Relaxed structures: P2/c YTaO4(010) on P42/mnm TiO2(100)

2 cells of YTaO4(010) on 4 of TiO2(100), with [001] along [01-1]; the film is strained by +3.4% and −2.3% in the plane and +0.1% along its normal. The learned potential PET-MAD placed the film on the substrate, for up to three pairs of terminations. DFT then relaxed up to 6 Å on each side of the interface, with the rest of the substrate held and the rest of the film rigid, and the same atoms of each slab alone.

The interface (128 O, 16 Ta, 32 Ti and 16 Y atoms), relaxed in r2SCAN+rVV10:
192
Lattice="2.9574 4.5875 0 -8.8722 4.5875 0 0 0 53.76" pbc="T T F"
O -2.959 1.715 6.922
O -0.002 1.715 6.922
O -5.917 6.302 6.922
O -2.959 6.302 6.922
Ti -1.482 2.211 7.897
Ti -7.397 6.798 7.897
Ti -4.44 6.799 7.897
Ti -1.482 6.798 7.897
O -5.912 3.413 8.679
O -2.955 3.413 8.679
O 0.003 3.413 8.679
O -5.912 8 8.679
O -1.478 1.005 9.265
O -7.393 5.592 9.265
O -4.435 5.592 9.265
O -1.478 5.592 9.265
Ti -5.925 4.555 10.139
Ti -2.967 4.555 10.139
Ti -0.01 4.555 10.139
Ti -5.925 9.142 10.139
O -4.437 3.74 11.034
O -1.479 3.74 11.034
O 1.478 3.74 11.034
O -4.437 8.327 11.034
O 0.001 1.45 11.548
O -5.914 6.037 11.548
O -2.957 6.037 11.548
O 0 6.037 11.548
Ti -4.436 2.294 12.452
Ti -1.479 2.294 12.452
Ti 1.479 2.294 12.452
Ti -4.436 6.881 12.452
O -5.915 3.192 13.35
O -2.957 3.192 13.35
O 0 3.192 13.35
O -5.915 7.779 13.35
O -1.479 0.898 13.848
O -7.394 5.485 13.848
O -4.436 5.485 13.848
O -1.479 5.485 13.848
Ti 0 0 14.746
Ti -5.915 4.588 14.746
Ti -2.957 4.588 14.746
Ti 0 4.588 14.746
O -4.436 3.69 15.644
O -1.479 3.69 15.644
O 1.479 3.689 15.644
O -4.436 8.277 15.644
O 0 1.396 16.142
O -5.915 5.983 16.142
O -2.957 5.983 16.142
O 0 5.983 16.142
Ti -4.436 2.294 17.04
Ti -1.479 2.294 17.04
Ti 1.479 2.294 17.04
Ti -4.436 6.881 17.04
O -5.915 3.192 17.938
O -2.957 3.192 17.938
O 0 3.192 17.938
O -5.915 7.779 17.938
O -1.479 0.898 18.436
O -7.394 5.485 18.436
O -4.436 5.485 18.436
O -1.479 5.485 18.436
Ti 0 0 19.334
Ti -5.915 4.588 19.334
Ti -2.957 4.588 19.334
Ti 0 4.588 19.334
O -4.438 3.726 20.248
O -1.476 3.725 20.208
O -4.443 8.263 20.229
O 1.486 3.724 20.254
O 0.061 1.45 20.672
O -0.069 6.061 20.694
O -5.91 5.95 20.78
O -2.959 5.989 20.778
Ti -1.497 2.258 21.598
Ti -7.375 6.824 21.598
Ti -4.43 2.353 21.675
Ti -4.372 6.864 21.665
O 0.002 3.204 22.546
O -5.956 3.277 22.494
O -5.925 7.779 22.486
O -2.913 3.209 22.602
O -1.44 0.859 22.694
O -1.524 5.586 23.059
O -7.391 5.617 23.17
O -4.39 5.577 23.251
Ti 0.001 4.61 23.719
Ti -5.798 9.068 23.789
Ti -5.87 4.539 24.085
Ti -2.957 4.513 24.052
O -4.538 3.518 24.713
O -4.546 8.136 24.758
O -1.209 4.056 24.944
O 1.601 4.696 24.874
O -3.091 5.292 25.902
O -6.14 5.137 25.955
O -2.628 2.229 26.086
O 0.992 2.704 26.145
Y -3.288 7.398 26.749
Ta -2.619 3.77 27.041
Y 1.002 4.87 26.961
Ta -7.025 6.195 27.253
O -5.221 6.918 27.794
O 0.05 0.862 27.854
O -4.347 3.463 27.887
O -0.93 4.222 27.915
O -2.855 5.728 28.525
O -2.389 2.062 28.638
O -6.711 4.48 28.597
O 1.566 3.195 28.694
Ta -1.162 6.159 29.348
Ta -5.518 8.452 29.288
Y -0.433 2.685 29.718
Y -4.763 5.023 29.685
O -0.321 0.518 30.496
O -4.708 2.865 30.533
O -0.528 4.865 30.522
O -4.848 7.18 30.483
O -1.936 2.6 31.425
O 1.166 2.823 31.423
O -6.372 4.894 31.425
O -3.27 5.117 31.423
Y 1.093 5.005 32.231
Y -3.343 7.299 32.231
Ta -2.604 3.859 32.632
Ta -7.04 6.153 32.632
O 0.079 1 33.346
O -4.357 3.293 33.346
O -0.853 4.426 33.346
O -5.289 6.719 33.346
O -2.33 2.13 34.029
O 1.556 3.294 34.027
O -6.766 4.424 34.029
O -2.88 5.588 34.027
Ta -1.126 6.151 34.742
Ta -5.562 8.445 34.742
Y -0.387 2.711 35.143
Y -4.823 5.005 35.143
O -0.312 0.529 35.95
O -4.749 2.823 35.95
O -0.458 4.894 35.949
O -4.894 7.187 35.949
O -1.936 2.6 36.863
O 1.166 2.823 36.86
O -6.372 4.894 36.863
O -3.27 5.117 36.86
Y 1.093 5.005 37.668
Y -3.343 7.299 37.668
Ta -2.604 3.859 38.069
Ta -7.04 6.153 38.069
O 0.079 1 38.783
O -4.357 3.293 38.783
O -0.853 4.426 38.783
O -5.289 6.719 38.783
O -2.33 2.13 39.466
O 1.556 3.294 39.464
O -6.766 4.424 39.466
O -2.88 5.588 39.464
Ta -1.126 6.151 40.179
Ta -5.562 8.445 40.179
Y -0.387 2.711 40.58
Y -4.823 5.005 40.58
O -0.312 0.529 41.387
O -4.749 2.823 41.387
O -0.458 4.894 41.386
O -4.894 7.187 41.386
O -1.97 2.568 42.294
O 1.198 2.854 42.293
O -6.406 4.862 42.294
O -3.239 5.148 42.293
Y 1.093 5.006 43.128
Y -3.343 7.299 43.128
Ta -2.606 3.858 43.463
Ta -7.042 6.152 43.463
O 0.101 1.048 44.176
O -4.335 3.342 44.176
O -0.878 4.374 44.175
O -5.314 6.668 44.175
O -2.325 2.047 44.977
O 1.549 3.376 44.977
O -6.761 4.341 44.977
O -2.887 5.67 44.977
Ta -1.127 6.154 45.744
Ta -5.564 8.447 45.744
Y -0.388 2.713 45.878
Y -4.824 5.007 45.878
O 0.023 0.715 46.832
O -4.413 3.009 46.832
O -0.793 4.712 46.83
O -5.229 7.006 46.83

The strained slab of P2/c YTaO4(010) alone (64 O, 16 Ta and 16 Y atoms), relaxed in r2SCAN+rVV10:
96
Lattice="2.9574 4.5875 0 -8.8722 4.5875 0 0 0 34.56" pbc="T T F"
O -2.262 2.419 6.865
O 1.501 3 6.866
O -6.698 4.713 6.865
O -2.934 5.294 6.866
Y 1.098 5.003 7.796
Y -3.337 7.297 7.796
Ta -2.598 3.857 7.954
Ta -7.034 6.15 7.954
O 0.071 1.072 8.71
O -4.365 3.366 8.71
O -0.832 4.347 8.71
O -5.268 6.642 8.71
O -2.347 2.091 9.512
O 1.586 3.33 9.511
O -6.783 4.385 9.512
O -2.85 5.624 9.511
Ta -1.12 6.151 10.219
Ta -5.556 8.445 10.219
Y -0.38 2.71 10.557
Y -4.816 5.004 10.557
O -0.274 0.558 11.391
O -4.71 2.852 11.391
O -0.485 4.863 11.391
O -4.921 7.157 11.391
O -1.93 2.599 12.299
O 1.172 2.822 12.297
O -6.366 4.893 12.299
O -3.264 5.116 12.297
Y 1.1 5.004 13.105
Y -3.336 7.298 13.105
Ta -2.598 3.858 13.506
Ta -7.034 6.152 13.506
O 0.085 0.999 14.22
O -4.351 3.293 14.22
O -0.846 4.425 14.22
O -5.282 6.718 14.22
O -2.324 2.129 14.903
O 1.563 3.293 14.901
O -6.76 4.423 14.903
O -2.874 5.587 14.901
Ta -1.119 6.15 15.616
Ta -5.555 8.444 15.616
Y -0.38 2.71 16.017
Y -4.816 5.004 16.017
O -0.306 0.528 16.824
O -4.742 2.822 16.824
O -0.451 4.893 16.823
O -4.887 7.186 16.823
O -1.93 2.599 17.737
O 1.172 2.822 17.734
O -6.366 4.893 17.737
O -3.264 5.116 17.734
Y 1.1 5.004 18.542
Y -3.336 7.298 18.542
Ta -2.598 3.858 18.943
Ta -7.034 6.152 18.943
O 0.085 0.999 19.657
O -4.351 3.293 19.657
O -0.846 4.425 19.658
O -5.282 6.718 19.658
O -2.324 2.129 20.34
O 1.563 3.293 20.338
O -6.76 4.423 20.34
O -2.874 5.587 20.338
Ta -1.119 6.15 21.053
Ta -5.555 8.444 21.053
Y -0.38 2.71 21.454
Y -4.816 5.004 21.454
O -0.306 0.528 22.261
O -4.742 2.822 22.261
O -0.451 4.893 22.261
O -4.887 7.186 22.261
O -1.963 2.568 23.168
O 1.204 2.853 23.167
O -6.399 4.861 23.168
O -3.232 5.147 23.167
Y 1.1 5.005 24.002
Y -3.336 7.298 24.002
Ta -2.599 3.857 24.337
Ta -7.035 6.151 24.337
O 0.108 1.047 25.05
O -4.329 3.341 25.05
O -0.871 4.373 25.05
O -5.307 6.667 25.05
O -2.318 2.046 25.851
O 1.555 3.375 25.852
O -6.754 4.34 25.851
O -2.881 5.669 25.852
Ta -1.121 6.153 26.618
Ta -5.557 8.447 26.618
Y -0.381 2.712 26.752
Y -4.817 5.006 26.752
O 0.029 0.715 27.706
O -4.407 3.008 27.706
O -0.786 4.711 27.704
O -5.223 7.005 27.704
